Relaxed surfaces of Zr3Ta6C8 (P-31m)

Miller indices refer to the conventional cell with roughly a = 5.5 Å, c = 7.8 Å. A slab's termination, or an adsorbate's site, needn't be the most stable one. Unless it was free, the lattice is the bulk crystal's, which may come from another functional.

A (11-22) slab (32 C, 24 Ta and 12 Zr atoms), relaxed in RPBE:
68
Lattice="9.6684 0 0 0 9.7021 0 0 0 22.0379" pbc="T T F"
C 4.834 8.255 7.445
C 1.635 1.602 7.52
C 8.034 1.602 7.52
C 1.62 8.176 7.519
C 8.048 8.176 7.519
C 4.834 4.649 7.571
C 1.602 4.72 7.579
C 8.066 4.72 7.579
Zr 3.219 6.433 7.614
Zr 6.449 6.433 7.614
Zr 0 6.405 7.672
Ta 3.108 9.63 7.714
Ta 6.561 9.63 7.714
Ta 0 0.073 7.754
Ta 0 3.162 7.824
Ta 3.073 3.255 7.788
Ta 6.595 3.255 7.788
C 0 0.042 9.841
C 3.211 0.053 9.799
C 6.457 0.053 9.799
Ta 4.834 4.772 9.813
Ta 1.63 1.622 9.918
Ta 8.038 1.622 9.918
C 3.225 3.208 9.878
C 6.444 3.208 9.878
Ta 1.664 4.833 9.948
Ta 8.004 4.833 9.948
C 0 6.371 9.909
C 3.221 6.362 9.873
C 6.448 6.362 9.873
Zr 1.607 8.047 9.917
Zr 4.834 8.017 9.896
Zr 8.061 8.047 9.917
Ta 4.834 1.656 9.979
Zr 0 0.012 12.142
C 4.834 1.658 12.129
Ta 3.17 3.196 12.09
Ta 6.498 3.196 12.09
Ta 0 6.373 12.059
Ta 3.204 6.407 12.12
Ta 6.465 6.407 12.12
Zr 3.227 9.684 12.121
Zr 6.442 9.684 12.121
C 1.613 1.667 12.165
C 8.055 1.667 12.165
Ta 0 3.257 12.224
C 1.61 4.821 12.16
C 8.059 4.821 12.16
C 1.623 7.976 12.239
C 4.834 7.987 12.196
C 8.045 7.976 12.239
Ta 4.834 4.867 14.214
Ta 1.761 4.774 14.25
Ta 7.907 4.774 14.25
Ta 4.834 7.956 14.284
Ta 1.727 8.101 14.324
Ta 7.942 8.101 14.324
Zr 1.615 1.596 14.424
Zr 4.834 1.624 14.366
Zr 8.053 1.596 14.424
C 3.232 3.309 14.459
C 6.436 3.309 14.459
C 0 3.38 14.467
C 3.2 6.427 14.518
C 6.469 6.427 14.518
C 3.214 9.555 14.519
C 6.454 9.555 14.519
C 0 9.476 14.593

A (11-22) slab with N added as an adsorbate (32 C, 1 N, 24 Ta and 12 Zr atoms), relaxed in RPBE with the first 34 atoms held:
69
Lattice="9.6684 0 0 0 9.7021 0 0 0 22.0379" pbc="T T F"
C 4.834 8.255 6.195
C 1.635 1.602 6.27
C 8.034 1.602 6.27
C 4.834 4.649 6.321
C 1.602 4.72 6.329
C 8.066 4.72 6.329
C 1.62 8.176 6.269
C 8.048 8.176 6.269
Zr 0 6.405 6.422
Zr 3.219 6.433 6.364
Zr 6.449 6.433 6.364
Ta 0 0.073 6.504
Ta 3.073 3.255 6.538
Ta 6.595 3.255 6.538
Ta 3.108 9.63 6.464
Ta 6.561 9.63 6.464
Ta 0 3.162 6.574
C 3.211 0.053 8.549
C 6.457 0.053 8.549
C 0 0.042 8.591
C 3.225 3.208 8.628
C 6.444 3.208 8.628
Ta 4.834 4.772 8.563
C 3.221 6.362 8.623
C 6.448 6.362 8.623
Zr 4.834 8.017 8.646
Ta 1.63 1.622 8.668
Ta 8.038 1.622 8.668
Ta 4.834 1.656 8.729
Ta 1.664 4.833 8.698
Ta 8.004 4.833 8.698
C 0 6.371 8.659
Zr 1.607 8.047 8.667
Zr 8.061 8.047 8.667
Ta 0 6.363 10.84
Zr 0 0.032 10.879
C 1.614 1.662 10.928
C 4.834 1.662 10.895
C 8.054 1.662 10.928
Ta 0 3.232 10.949
Ta 3.174 3.198 10.855
Ta 6.494 3.198 10.855
C 1.605 4.82 10.914
C 8.063 4.82 10.914
Ta 3.23 6.389 10.87
Ta 6.439 6.389 10.87
Zr 3.228 9.688 10.883
Zr 6.44 9.688 10.883
C 1.616 7.97 10.992
C 4.834 7.991 10.96
C 8.052 7.97 10.992
Ta 4.834 4.855 12.95
Ta 1.681 4.835 12.99
Ta 7.986 4.834 12.99
Ta 4.834 7.984 13.039
Zr 4.834 1.626 13.143
N 0 6.413 13.136
Ta 1.642 8.027 13.056
Ta 8.027 8.026 13.056
Zr 1.627 1.587 13.175
Zr 8.042 1.587 13.175
C 0 3.307 13.157
C 3.22 3.312 13.223
C 6.448 3.312 13.223
C 3.224 6.421 13.227
C 6.444 6.421 13.227
C 0 9.536 13.294
C 3.208 9.547 13.27
C 6.46 9.547 13.27
